Relaxed point defects in AlInSb2 (I-42d)

Each is one defect in a periodic cell, named by the atoms that it adds and removes. Nearby atoms may have rearranged, and its site needn't be the most stable one. Unless it was free, the lattice is the bulk crystal's, which may come from another functional.

Sb in place of one Al atom (Al31In32Sb65, charge +2), relaxed in r2SCAN+rVV10:
128
Lattice="0 -12.6692 -12.6385 -12.6692 0 -12.6385 12.6692 0 -12.6385" pbc="T T T"
Sb -1.597 -10.953 -33.135
Al 3.164 -9.509 -31.578
Sb -4.618 -11.097 -30.011
Sb 1.722 -11.093 -30.005
Sb -1.716 -7.909 -30.01
In 6.32 -9.512 -28.451
Al -3.164 -12.663 -28.421
In -0.006 -9.506 -28.444
Al -3.177 -6.343 -28.43
Al 3.167 -6.348 -28.423
Sb -7.881 -11.213 -26.858
Sb -1.571 -11.221 -26.854
Sb 4.756 -11.221 -26.857
Sb -4.76 -7.783 -26.851
Sb 1.575 -7.792 -26.858
Sb -1.572 -4.906 -26.851
Al -6.31 -12.663 -25.266
In -3.162 -9.502 -25.295
In 3.165 -9.507 -25.286
Al 0.007 -6.354 -25.265
Al -6.333 -6.334 -25.268
Al 6.338 -6.337 -25.257
In 9.448 -9.447 -25.228
In 3.227 -3.227 -25.228
Sb -4.874 -11.071 -23.696
Sb 1.448 -11.076 -23.699
Sb 7.754 -11.074 -23.698
Sb -7.776 -7.918 -23.681
Sb -1.447 -7.933 -23.699
Sb 4.882 -7.929 -23.701
Sb -4.889 -4.75 -23.68
Sb 1.455 -4.762 -23.694
Sb -11.105 -10.99 -23.589
Sb -1.56 -1.672 -23.589
In 3.166 -12.665 -22.137
In 9.44 -12.599 -22.065
Al -6.321 -9.504 -22.109
Al 0.006 -9.502 -22.112
Al 6.321 -9.489 -22.097
Al 12.605 -9.468 -22.066
In -3.16 -6.347 -22.13
In 3.184 -6.345 -22.113
In 9.486 -6.327 -22.115
Al 0.068 -3.196 -22.067
Al 6.349 -3.18 -22.097
In 3.233 -0.065 -22.066
Sb 4.736 -10.953 -20.54
Sb -7.913 -10.942 -20.526
Sb -1.594 -10.948 -20.55
Sb -11.061 -8.059 -20.546
Sb -4.738 -8.052 -20.534
Sb 1.593 -8.052 -20.54
Sb 7.924 -8.052 -20.536
Sb -7.926 -4.617 -20.534
Sb -1.601 -4.609 -20.546
Sb 4.747 -4.617 -20.535
Sb -4.751 -1.727 -20.528
Sb 1.6 -1.713 -20.498
In 6.33 -12.653 -18.965
Al -3.159 -9.507 -18.955
Al 3.178 -9.488 -18.956
In -6.331 -6.334 -18.972
In 0.016 -6.324 -18.979
In 6.336 -6.335 -18.968
In 12.657 -6.345 -18.978
Al 9.495 -3.183 -18.959
Al 9.486 -9.488 -18.93
Al -3.159 -3.16 -18.94
Al 3.187 -3.18 -18.93
In 0.001 0 -18.933
Sb -4.612 -11.087 -17.376
Sb 1.715 -11.1 -17.411
Sb -8.051 -7.908 -17.384
Sb -1.729 -7.887 -17.395
Sb 4.617 -7.904 -17.378
Sb -10.936 -4.782 -17.396
Sb -4.612 -4.761 -17.384
Sb 1.719 -4.759 -17.374
Sb 8.054 -4.765 -17.379
Sb -8.052 -1.583 -17.378
Sb -1.719 -1.575 -17.366
Sb 4.621 -1.571 -17.372
In 0.064 -9.437 -15.875
In 12.608 -3.232 -15.875
Al 3.208 -12.608 -15.824
In 6.347 -9.482 -15.822
Al -3.162 -6.321 -15.784
Al 3.179 -6.324 -15.793
In -6.315 -3.158 -15.813
In 0.008 -3.163 -15.806
In 6.325 -3.187 -15.822
Al 9.466 -0.064 -15.824
Al 3.166 -0.005 -15.783
Sb -1.671 -11.095 -14.324
Sb -10.991 -1.578 -14.326
Sb -4.775 -7.778 -14.241
Sb 1.575 -7.761 -14.213
Sb -7.887 -4.894 -14.241
Sb -1.571 -4.876 -14.22
Sb 4.762 -4.886 -14.214
Sb 7.886 -1.458 -14.219
Sb -4.753 -1.448 -14.218
Sb 1.574 -1.448 -14.215
In 3.225 -9.451 -12.704
In 3.165 -3.168 -12.657
In 9.45 -3.216 -12.7
Al -0.003 -6.313 -12.626
In -3.161 -3.163 -12.646
Sb -12.663 0 -12.642
Al 0.001 0 -12.627
Al 6.313 -0.008 -12.63
Sb -1.453 -7.907 -11.057
Sb -4.88 -4.74 -11.063
Sb 1.45 -4.735 -11.059
Sb -7.753 -1.595 -11.06
Sb -1.445 -1.593 -11.06
Sb 4.878 -1.599 -11.059
In 3.165 -6.32 -9.493
Al -0.003 -3.167 -9.472
Al 6.325 -3.163 -9.471
In -3.162 -0.004 -9.497
Sb -1.59 -4.62 -7.904
Sb -4.733 -1.717 -7.903
Sb 1.6 -1.721 -7.912
In 0.003 0 -6.371
Al 3.164 -3.163 -6.317
In -6.324 -0.017 -6.325
Sb -1.711 -1.57 -4.774

One interstitial Al atom (Al33In32Sb64, charge +3), relaxed in r2SCAN+rVV10:
129
Lattice="0 -12.6692 -12.6385 -12.6692 0 -12.6385 12.6692 0 -12.6385" pbc="T T T"
Sb -1.581 -10.953 -33.177
Sb -4.567 -11.13 -30.038
Sb 1.733 -11.11 -30.036
Sb -1.691 -7.924 -30.039
In 0.027 -9.512 -28.484
Sb -1.517 -11.265 -26.912
Sb 4.765 -11.216 -26.871
Sb -4.754 -7.799 -26.869
Sb 1.598 -7.815 -26.884
Sb -1.567 -4.874 -26.874
Sb -7.921 -11.248 -26.813
Al 6.332 -12.642 -25.264
In -3.162 -9.684 -25.309
In 3.199 -9.5 -25.287
Al 0.098 -6.343 -25.283
Al -3.15 -6.344 -25.193
Sb -11.211 -11.073 -23.69
Sb -4.907 -11.114 -23.666
Sb 1.462 -11.079 -23.725
Sb 7.793 -11.063 -23.71
Sb -1.437 -7.963 -23.716
Sb -7.794 -7.94 -23.696
Sb 4.899 -7.929 -23.7
Sb -4.876 -4.72 -23.729
Sb 1.469 -4.737 -23.69
Sb -1.42 -1.566 -23.674
In 9.5 -12.634 -22.135
Al -12.666 -9.5 -22.11
Al -6.354 -9.511 -22.112
Al 6.343 -9.504 -22.112
In 3.194 -6.342 -22.136
Al 0.024 -3.164 -22.114
Al 6.344 -3.181 -22.102
Al 0.066 -9.582 -22.028
In -3.16 -6.341 -21.977
Sb 7.941 -8.058 -20.552
Sb -7.932 -10.96 -20.542
Sb -1.615 -10.974 -20.531
Sb 4.751 -10.954 -20.546
Sb -11.067 -8.06 -20.544
Sb -4.772 -8.082 -20.521
Sb 1.616 -8.038 -20.529
Sb -7.933 -4.647 -20.538
Sb -1.552 -4.595 -20.519
Sb 4.741 -4.62 -20.538
Sb -4.701 -1.706 -20.534
Sb 1.604 -1.719 -20.545
Al -9.495 -9.501 -18.952
Al 9.51 -9.498 -18.969
In 6.347 -6.347 -19.004
Al -9.494 -3.159 -18.95
Al 3.168 -3.176 -18.952
In 0.005 -0.007 -18.98
Al -3.156 -9.505 -18.934
Al 3.183 -9.523 -18.942
In 0.01 -6.356 -18.947
In -6.334 -6.325 -18.945
Al -3.165 -3.173 -18.929
Sb -4.623 -11.09 -17.389
Sb 1.726 -11.1 -17.376
Sb -8.048 -7.915 -17.381
Sb -1.717 -7.912 -17.376
Sb 4.629 -7.887 -17.38
Sb -10.938 -4.802 -17.391
Sb -4.607 -4.766 -17.376
Sb 1.726 -4.767 -17.382
Sb 8.036 -4.752 -17.402
Sb -8.041 -1.582 -17.378
Sb -1.691 -1.592 -17.385
Sb 4.606 -1.564 -17.397
In 6.235 -9.667 -15.928
Al 9.507 -6.337 -15.881
Al -3.156 -12.631 -15.794
In -6.324 -9.493 -15.809
In 0.006 -9.505 -15.819
Al -9.472 -6.336 -15.781
Al -3.162 -6.339 -15.784
Al 3.152 -6.346 -15.784
In -6.327 -3.175 -15.816
In 0.005 -3.191 -15.805
In 6.314 -3.164 -15.849
Al -3.16 -0.051 -15.79
Al -9.491 -0.007 -15.801
Al 3.17 -0.002 -15.788
Sb 7.859 -1.408 -14.279
Sb -1.565 -11.207 -14.22
Sb -4.756 -7.782 -14.221
Sb 1.567 -7.79 -14.222
Sb -7.889 -4.889 -14.221
Sb -1.569 -4.897 -14.22
Sb 4.744 -4.86 -14.248
Sb -4.754 -1.474 -14.217
Sb 1.578 -1.459 -14.23
Sb -11.063 -1.436 -14.177
In -3.158 -9.488 -12.657
In 3.146 -9.497 -12.656
In -9.467 -3.185 -12.651
In -3.164 -3.192 -12.651
In 9.507 -2.991 -12.685
Al 0.004 -12.639 -12.63
Al -6.322 -6.338 -12.628
Al -0.002 -6.343 -12.629
Al 6.244 -6.332 -12.649
In 3.144 -3.176 -12.649
Al -6.325 -0.045 -12.624
Al 0.011 -0.033 -12.623
Sb -1.441 -7.933 -11.06
Sb -4.885 -4.746 -11.057
Sb 1.444 -4.748 -11.062
Sb -1.448 -1.613 -11.068
Sb 4.893 -1.607 -11.089
Sb -7.78 -1.61 -11.046
In -3.162 -6.34 -9.507
In 3.149 -6.339 -9.502
Al 0.004 -3.173 -9.473
In -9.497 -0.006 -9.5
In -3.154 -0.042 -9.49
In 3.178 -0.009 -9.48
Al 6.294 -3.104 -9.394
Sb -1.594 -4.621 -7.914
Sb -4.741 -1.724 -7.896
Sb 1.599 -1.727 -7.907
In -0.001 -6.335 -6.369
Al -3.159 -3.18 -6.329
In -6.329 -0.001 -6.34
In 0.03 -0.003 -6.339
In 6.321 -0.01 -6.344
Sb -1.745 -1.558 -4.755
In 0.133 -3.021 -3.297

Sb in place of one In atom (Al32In31Sb65, charge +2), relaxed in r2SCAN+rVV10:
128
Lattice="0 -12.6692 -12.6385 -12.6692 0 -12.6385 12.6692 0 -12.6385" pbc="T T T"
Sb -1.644 -10.928 -33.204
Al -3.198 -9.48 -31.516
Sb -4.651 -11.099 -30.008
Sb 1.731 -11.058 -29.975
Sb -1.716 -7.879 -30.014
Al -9.502 -12.668 -28.428
Al -3.184 -12.611 -28.401
In -0.062 -9.464 -28.401
Al -3.176 -6.324 -28.411
Al 3.164 -6.337 -28.431
Sb -7.908 -11.225 -26.856
Sb 4.755 -11.203 -26.863
Sb -1.568 -4.881 -26.857
Sb -1.576 -11.215 -26.823
Sb -4.76 -7.782 -26.85
Sb 1.584 -7.785 -26.848
Al -6.321 -12.662 -25.273
In -3.178 -9.485 -25.268
In 3.167 -9.505 -25.271
Al -6.332 -6.335 -25.26
Al -0.005 -6.326 -25.258
Al 6.338 -6.337 -25.267
Sb -11.216 -11.072 -23.723
Sb -4.881 -11.077 -23.692
Sb 1.453 -11.076 -23.687
Sb 7.785 -11.066 -23.7
Sb -7.78 -7.928 -23.694
Sb -1.442 -7.926 -23.692
Sb 4.896 -7.931 -23.696
Sb -4.883 -4.742 -23.693
Sb 1.47 -4.732 -23.688
Sb -1.443 -1.597 -23.72
In -9.455 -12.607 -22.176
In -3.157 -12.661 -22.125
Al -12.616 -9.487 -22.124
Al -6.321 -9.49 -22.111
Al -0.001 -9.504 -22.101
Al 6.331 -9.511 -22.098
In 3.167 -6.352 -22.128
In -3.175 -6.345 -22.139
Al -6.34 -3.179 -22.109
Al -0.044 -3.184 -22.123
Sb 7.945 -8.058 -20.551
Sb 4.733 -4.613 -20.551
Sb 1.656 -1.741 -20.572
Sb -7.897 -10.956 -20.533
Sb 4.734 -10.955 -20.537
Sb -1.589 -10.95 -20.533
Sb -4.734 -8.051 -20.532
Sb 1.599 -8.061 -20.537
Sb -11.075 -8.025 -20.54
Sb -7.926 -4.619 -20.53
Sb -1.586 -4.644 -20.537
Sb -4.76 -1.718 -20.53
Al -9.485 -9.482 -19.003
In 0.003 -6.362 -18.968
In -6.331 -6.337 -18.974
In 6.338 -6.335 -18.951
Al -3.177 -3.191 -18.997
Sb 0.006 -0.003 -18.976
Al -3.16 -9.501 -18.948
Al 3.168 -9.507 -18.942
Al -9.504 -3.17 -18.948
Al 3.205 -3.189 -18.881
Al 9.508 -3.163 -18.942
Sb -4.605 -11.091 -17.374
Sb 1.721 -11.098 -17.378
Sb -8.059 -7.923 -17.373
Sb -1.717 -7.911 -17.374
Sb 4.617 -7.911 -17.377
Sb -10.948 -4.76 -17.375
Sb 1.721 -4.788 -17.378
Sb 8.058 -4.757 -17.377
Sb -4.606 -4.749 -17.372
Sb -8.059 -1.58 -17.374
Sb 4.656 -1.571 -17.37
Sb -1.723 -1.611 -17.334
In -6.321 -9.502 -15.813
In 0.008 -9.504 -15.814
In 6.321 -9.488 -15.787
Al -3.16 -6.336 -15.791
Al 3.181 -6.343 -15.774
In -6.344 -3.171 -15.813
In 0.069 -3.206 -15.761
In 6.352 -3.181 -15.786
Al 3.191 -0.056 -15.762
Al 9.508 -0.003 -15.788
Sb -1.569 -11.217 -14.225
Sb -4.758 -7.78 -14.221
Sb 1.574 -7.787 -14.219
Sb -7.906 -4.894 -14.223
Sb -1.578 -4.886 -14.211
Sb 4.765 -4.887 -14.211
Sb -11.092 -1.455 -14.226
Sb -4.747 -1.47 -14.228
Sb 1.583 -1.454 -14.185
Sb 7.914 -1.445 -14.216
In -3.164 -9.507 -12.664
In 3.185 -9.487 -12.662
In -9.499 -3.168 -12.667
In 9.491 -3.181 -12.659
Al 0.011 -6.344 -12.62
In -3.159 -3.167 -12.634
In 3.184 -3.184 -12.628
Al 0.004 0 -12.604
Al 6.331 -0.008 -12.629
Sb -1.462 -7.941 -11.051
Sb -4.889 -4.741 -11.058
Sb 1.447 -4.743 -11.053
Sb -7.774 -1.608 -11.07
Sb -1.447 -1.594 -11.052
Sb 4.888 -1.593 -11.051
In -3.16 -6.321 -9.491
In 3.183 -6.321 -9.501
Al -6.323 -3.161 -9.462
Al 0.005 -3.166 -9.464
In 9.47 -0.064 -9.528
In 3.163 -0.01 -9.484
Sb -1.594 -4.61 -7.899
Sb -4.727 -1.717 -7.901
Sb 1.594 -1.721 -7.894
In 0.002 -6.31 -6.331
In -6.299 0 -6.328
In 0.004 0 -6.33
In 6.307 -0.005 -6.329
Sb -1.714 -1.571 -4.739
In -0.002 -3.166 -3.177
Al 0.005 -0.001 -0.011

One interstitial In atom (Al32In33Sb64, charge +3), relaxed in r2SCAN+rVV10:
129
Lattice="0 -12.6692 -12.6385 -12.6692 0 -12.6385 12.6692 0 -12.6385" pbc="T T T"
Al 0.012 -9.505 -34.738
Sb -1.572 -10.962 -33.17
Al -3.151 -9.504 -31.604
Al 3.181 -9.505 -31.58
Sb -4.547 -11.14 -30.026
Sb 1.739 -11.114 -30.027
Sb -1.69 -7.931 -30.031
In 0.03 -9.518 -28.477
Sb -1.508 -11.266 -26.896
Sb 4.766 -11.227 -26.853
Sb -4.813 -7.828 -26.922
Sb 1.61 -7.828 -26.879
Sb -1.513 -4.842 -26.926
Sb -7.917 -11.257 -26.797
In -3.14 -9.67 -25.292
In 3.208 -9.502 -25.273
Al 0.113 -6.36 -25.272
Al 6.357 -6.343 -25.251
Al 6.339 -12.645 -25.245
In -3.139 -6.357 -25.142
Sb -11.203 -11.076 -23.682
Sb -4.896 -11.106 -23.659
Sb 1.483 -11.094 -23.705
Sb 7.798 -11.066 -23.692
Sb -7.783 -7.936 -23.686
Sb 4.906 -7.933 -23.686
Sb -4.95 -4.654 -23.662
Sb 1.472 -4.739 -23.682
Sb -1.421 -1.577 -23.672
Sb -1.336 -8.038 -23.64
In 9.508 -12.644 -22.128
Al -6.348 -9.512 -22.102
Al 6.347 -9.509 -22.095
In 3.196 -6.346 -22.129
Al 0.028 -3.165 -22.105
Al 6.349 -3.187 -22.092
In -3.141 -6.349 -21.96
Al 0.129 -9.644 -21.948
Sb -7.926 -10.962 -20.533
Sb -1.61 -10.996 -20.497
Sb 4.761 -10.959 -20.523
Sb -11.061 -8.063 -20.532
Sb -4.763 -8.089 -20.508
Sb 7.944 -8.061 -20.54
Sb 1.641 -8.039 -20.493
Sb -7.939 -4.658 -20.498
Sb -1.542 -4.594 -20.501
Sb 4.743 -4.626 -20.531
Sb -4.688 -1.699 -20.5
Sb 1.609 -1.72 -20.537
In 6.35 -6.349 -18.995
In -6.338 -0.012 -18.952
In 0.012 -0.012 -18.969
Al -3.146 -9.503 -18.914
Al 3.201 -9.524 -18.913
In 0.014 -6.358 -18.927
In -6.316 -6.336 -18.923
Al -9.494 -3.167 -18.922
Al -3.154 -3.181 -18.904
Al 3.171 -3.178 -18.947
Sb -4.62 -11.091 -17.379
Sb 1.734 -11.105 -17.358
Sb -8.035 -7.927 -17.366
Sb -1.705 -7.916 -17.352
Sb 4.642 -7.89 -17.36
Sb -10.935 -4.812 -17.378
Sb -4.598 -4.774 -17.351
Sb 1.732 -4.767 -17.371
Sb 8.033 -4.745 -17.402
Sb -8.035 -1.587 -17.356
Sb -1.675 -1.599 -17.365
Sb 4.606 -1.564 -17.392
In 6.229 -9.702 -15.933
Al 9.503 -6.334 -15.882
Al -3.157 -12.633 -15.782
In -6.319 -9.507 -15.786
In 0.016 -9.513 -15.798
Al -9.46 -6.345 -15.771
Al -3.153 -6.347 -15.762
Al 3.157 -6.348 -15.772
In -6.319 -3.18 -15.795
In 0.021 -3.194 -15.783
In 6.313 -3.161 -15.843
Al -3.145 -0.059 -15.771
Al -9.484 -0.01 -15.779
Al 3.173 -0.006 -15.778
Sb 7.856 -1.405 -14.27
Sb -1.565 -11.212 -14.208
Sb -4.751 -7.792 -14.204
Sb 1.574 -7.791 -14.208
Sb -7.881 -4.898 -14.206
Sb -1.56 -4.899 -14.204
Sb 4.736 -4.849 -14.241
Sb -4.743 -1.479 -14.2
Sb 1.585 -1.455 -14.21
Sb -11.053 -1.433 -14.16
In 9.494 -3.003 -12.678
Al 0.005 -12.643 -12.617
In -3.152 -9.495 -12.64
In 3.157 -9.495 -12.643
Al 0.005 -6.346 -12.614
Al 6.242 -6.312 -12.639
In -9.459 -3.189 -12.64
In -3.154 -3.196 -12.636
In 3.147 -3.174 -12.629
Al -6.313 -0.047 -12.61
Al 0.014 -0.034 -12.603
Sb -1.441 -1.618 -11.051
Sb 4.898 -1.607 -11.065
Sb -1.435 -7.938 -11.047
Sb -4.874 -4.75 -11.044
Sb 1.449 -4.751 -11.047
Sb -7.771 -1.613 -11.035
In -3.155 -6.345 -9.494
In 3.156 -6.342 -9.49
Al 0.011 -3.177 -9.455
In -9.49 -0.008 -9.491
In -3.149 -0.041 -9.485
In 3.188 -0.016 -9.453
Al 6.256 -3.065 -9.312
Sb -1.59 -4.625 -7.903
Sb -4.74 -1.722 -7.892
Sb 1.605 -1.734 -7.886
In -0.002 -6.342 -6.359
Al -3.159 -3.178 -6.327
In -6.326 -0.002 -6.331
In 0.037 -0.016 -6.309
Sb -1.747 -1.564 -4.741
In 0.163 -3 -3.304

In in place of one Sb atom (Al32In33Sb63, charge -2), relaxed in r2SCAN+rVV10:
128
Lattice="0 -12.6692 -12.6385 -12.6692 0 -12.6385 12.6692 0 -12.6385" pbc="T T T"
In -3.119 -12.659 -34.77
Al 0.037 -9.524 -34.731
Sb -1.604 -10.919 -33.15
Al -3.182 -9.514 -31.564
Sb -4.627 -11.094 -29.998
Sb 1.724 -11.097 -30.032
Sb -1.72 -7.904 -30.014
In 0.008 -9.506 -28.459
Al -9.487 -12.656 -28.394
Al 3.17 -12.665 -28.433
In -6.351 -9.521 -28.426
Al -3.165 -6.335 -28.419
Sb -1.57 -11.217 -26.855
Sb 4.769 -11.219 -26.857
Sb -4.766 -7.781 -26.856
Sb 1.574 -7.781 -26.857
Sb -1.572 -4.878 -26.86
Sb -7.932 -11.174 -26.823
Al 6.352 -12.658 -25.26
Al -12.654 -12.65 -25.254
In -3.176 -9.504 -25.283
In 3.175 -9.497 -25.29
Al 0.005 -6.322 -25.263
In -3.176 -3.176 -25.273
Al -6.332 -6.336 -25.246
In -9.612 -9.592 -25.138
In -11.37 -11.069 -23.701
Sb -4.897 -11.076 -23.694
Sb 1.453 -11.072 -23.695
Sb 7.808 -11.066 -23.694
Sb -7.766 -7.943 -23.722
Sb -1.448 -7.925 -23.698
Sb 4.893 -7.924 -23.694
Sb -4.893 -4.738 -23.687
Sb 1.453 -4.72 -23.701
Sb -1.455 -1.618 -23.723
In -9.614 -12.552 -22.258
In 3.174 -12.667 -22.123
Al -6.348 -9.495 -22.091
Al 0.002 -9.496 -22.102
Al 6.352 -9.497 -22.103
In -9.479 -6.375 -22.131
In -3.166 -6.326 -22.119
In 3.168 -6.317 -22.135
Al -6.327 -3.16 -22.092
Al 0.008 -3.141 -22.095
Sb -7.936 -10.979 -20.558
Sb 1.642 -1.709 -20.561
Sb -1.591 -10.952 -20.535
Sb 4.747 -10.945 -20.533
Sb -4.73 -8.053 -20.531
Sb -11.079 -8.036 -20.511
Sb 1.603 -8.045 -20.537
Sb 7.945 -8.041 -20.536
Sb -7.929 -4.615 -20.538
Sb -1.588 -4.609 -20.534
Sb 4.742 -4.605 -20.536
Sb -4.723 -1.701 -20.542
In 0.006 -12.664 -18.955
In -6.344 -12.65 -18.983
Al -9.477 -9.504 -18.965
In -12.653 -6.329 -18.96
In -6.33 -6.333 -18.967
In 0.001 -6.327 -18.964
In 6.334 -6.333 -18.977
Al 3.148 -3.161 -18.951
In -6.326 -0.002 -18.964
In 0.017 -0.008 -19.017
Al -3.156 -9.493 -18.935
Al 3.171 -9.497 -18.934
Al -9.491 -3.166 -18.939
Al -3.162 -3.159 -18.941
Sb -4.621 -11.094 -17.389
Sb 1.721 -11.09 -17.363
Sb -8.048 -7.907 -17.37
Sb -1.698 -7.91 -17.362
Sb 4.625 -7.899 -17.369
Sb -10.943 -4.758 -17.375
Sb -4.611 -4.758 -17.372
Sb 1.726 -4.759 -17.377
Sb 8.055 -4.759 -17.377
Sb -8.052 -1.562 -17.37
Sb -1.702 -1.56 -17.383
Sb 4.619 -1.574 -17.383
Al -3.178 -12.652 -15.8
In -6.32 -9.493 -15.807
In 0.019 -9.489 -15.76
Al -9.491 -6.326 -15.783
Al -3.158 -6.332 -15.781
Al 3.153 -6.332 -15.783
In -6.331 -3.161 -15.804
In -0.001 -3.17 -15.813
In 6.331 -3.163 -15.805
Al -3.165 -0.005 -15.788
Sb -1.58 -11.245 -14.239
Sb -4.744 -7.788 -14.204
Sb 1.631 -7.791 -14.199
Sb -7.911 -4.872 -14.206
Sb -1.561 -4.886 -14.207
Sb 4.767 -4.889 -14.216
Sb -11.112 -1.451 -14.231
Sb 1.58 -1.45 -14.217
Sb -4.759 -1.442 -14.21
Sb 7.913 -1.448 -14.219
In -3.169 -3.17 -12.653
In -3.114 -9.501 -12.644
Al 0.019 -6.361 -12.633
Al -6.327 -6.328 -12.632
In 3.172 -3.174 -12.643
In -9.489 -3.118 -12.641
Al -6.365 -0.002 -12.632
Al 0.003 -0.002 -12.626
Sb -4.892 -4.732 -11.056
Sb -1.445 -1.597 -11.054
Sb 4.894 -1.589 -11.057
Sb -1.427 -7.928 -11.028
Sb 1.462 -4.755 -11.05
Sb -7.789 -1.57 -11.018
In -3.161 -6.331 -9.527
Al -6.34 -3.157 -9.486
Al 0.007 -3.178 -9.465
In -3.175 0.001 -9.492
Sb -1.596 -4.625 -7.897
Sb -4.745 -1.72 -7.897
Sb 1.597 -1.717 -7.894
Al -3.163 -3.164 -6.314
Sb -1.721 -1.574 -4.737
In 0.019 -3.165 -3.175

Al in place of one Sb atom (Al33In32Sb63, charge -2), relaxed in r2SCAN+rVV10:
128
Lattice="0 -12.6692 -12.6385 -12.6692 0 -12.6385 12.6692 0 -12.6385" pbc="T T T"
In -3.12 -12.665 -34.765
Sb -1.587 -10.92 -33.169
Al -3.168 -9.516 -31.576
Sb -4.619 -11.094 -30.003
Sb 1.726 -11.1 -30.036
Sb -1.715 -7.906 -30.017
In 0.011 -9.51 -28.461
Al -9.485 -12.659 -28.392
Al 3.171 -12.666 -28.434
In -6.349 -9.525 -28.423
Al -3.159 -6.336 -28.421
Sb -1.569 -11.219 -26.857
Sb 4.77 -11.221 -26.857
Sb -4.761 -7.782 -26.858
Sb 1.576 -7.783 -26.858
Sb -1.568 -4.878 -26.859
Sb -7.941 -11.17 -26.815
Al 6.353 -12.661 -25.259
In -3.175 -9.507 -25.283
In 3.177 -9.499 -25.29
Al 0.008 -6.324 -25.263
In -3.161 -3.168 -25.267
Al -12.609 -12.599 -25.207
Al -6.337 -6.345 -25.249
In -9.654 -9.631 -25.105
Al -11.317 -11.074 -23.707
Sb -4.899 -11.078 -23.696
Sb 1.454 -11.074 -23.695
Sb 7.812 -11.07 -23.695
Sb -7.784 -7.957 -23.732
Sb -1.446 -7.927 -23.698
Sb 4.895 -7.927 -23.694
Sb -4.89 -4.742 -23.693
Sb 1.456 -4.72 -23.701
Sb -1.435 -1.6 -23.718
In -9.661 -12.52 -22.299
Al -12.585 -9.583 -22.152
Al -6.355 -9.496 -22.096
Al 0.004 -9.497 -22.101
Al 6.354 -9.502 -22.106
In -9.479 -6.379 -22.131
In -3.167 -6.33 -22.12
In 3.17 -6.319 -22.136
Al -6.325 -3.166 -22.095
Al 0.01 -3.143 -22.093
Sb -7.951 -10.987 -20.576
Sb 1.646 -1.701 -20.572
Sb -1.59 -10.953 -20.535
Sb 4.749 -10.947 -20.533
Sb -11.083 -8.06 -20.533
Sb -4.733 -8.058 -20.535
Sb 1.605 -8.047 -20.537
Sb 7.948 -8.045 -20.539
Sb -7.928 -4.62 -20.54
Sb -1.587 -4.613 -20.534
Sb 4.746 -4.608 -20.536
Sb -4.724 -1.708 -20.54
In 0.009 -12.665 -18.955
In -6.35 -12.649 -18.993
Al -9.477 -9.507 -18.973
In -12.646 -6.341 -18.973
In -6.329 -6.335 -18.968
In 0.003 -6.331 -18.963
In 6.338 -6.338 -18.978
Al 3.151 -3.158 -18.956
In -6.324 -0.004 -18.963
In 0.015 -0.012 -19.02
Al -3.158 -9.496 -18.937
Al 3.172 -9.5 -18.934
Al -9.49 -3.168 -18.94
Al -3.16 -3.164 -18.941
Sb -4.621 -11.099 -17.389
Sb 1.724 -11.092 -17.362
Sb -8.049 -7.91 -17.374
Sb -1.699 -7.913 -17.364
Sb 4.628 -7.903 -17.369
Sb -10.945 -4.76 -17.376
Sb -4.611 -4.761 -17.373
Sb 1.729 -4.761 -17.378
Sb 8.057 -4.762 -17.378
Sb -8.051 -1.565 -17.37
Sb -1.701 -1.563 -17.384
Sb 4.622 -1.574 -17.384
Al -3.169 -12.654 -15.795
In -6.321 -9.495 -15.809
In 0.017 -9.491 -15.761
Al -9.491 -6.329 -15.786
Al -3.158 -6.335 -15.782
Al 3.155 -6.34 -15.779
In -12.644 -3.158 -15.804
In -6.33 -3.165 -15.805
In 0 -3.172 -15.814
In 6.335 -3.164 -15.806
Al -3.164 -0.008 -15.789
Sb -1.567 -11.25 -14.226
Sb -4.745 -7.79 -14.206
Sb 1.633 -7.806 -14.19
Sb -7.91 -4.878 -14.208
Sb -1.561 -4.888 -14.209
Sb 4.768 -4.89 -14.218
Sb 1.581 -1.451 -14.218
Sb -11.111 -1.437 -14.213
Sb -4.761 -1.443 -14.21
Sb 7.918 -1.45 -14.218
In -3.168 -3.171 -12.654
In -3.114 -9.501 -12.649
Al 0.016 -6.366 -12.636
Al -6.325 -6.33 -12.632
In 3.17 -3.177 -12.643
In -9.483 -3.121 -12.643
Al -6.369 -0.004 -12.633
Al 0.003 -0.004 -12.627
Sb 1.461 -4.76 -11.052
Sb -4.889 -4.734 -11.055
Sb -1.444 -1.599 -11.055
Sb 4.895 -1.593 -11.058
Sb -1.415 -7.943 -11.029
Sb -7.802 -1.559 -11.013
In -3.151 -6.339 -9.527
Al -6.343 -3.153 -9.487
Al 0.009 -3.181 -9.468
In -3.174 0.001 -9.494
In 3.176 0 -9.484
Sb -1.592 -4.627 -7.898
Sb -4.742 -1.721 -7.898
Sb 1.598 -1.719 -7.895
Al -3.16 -3.167 -6.313
Sb -1.717 -1.577 -4.736
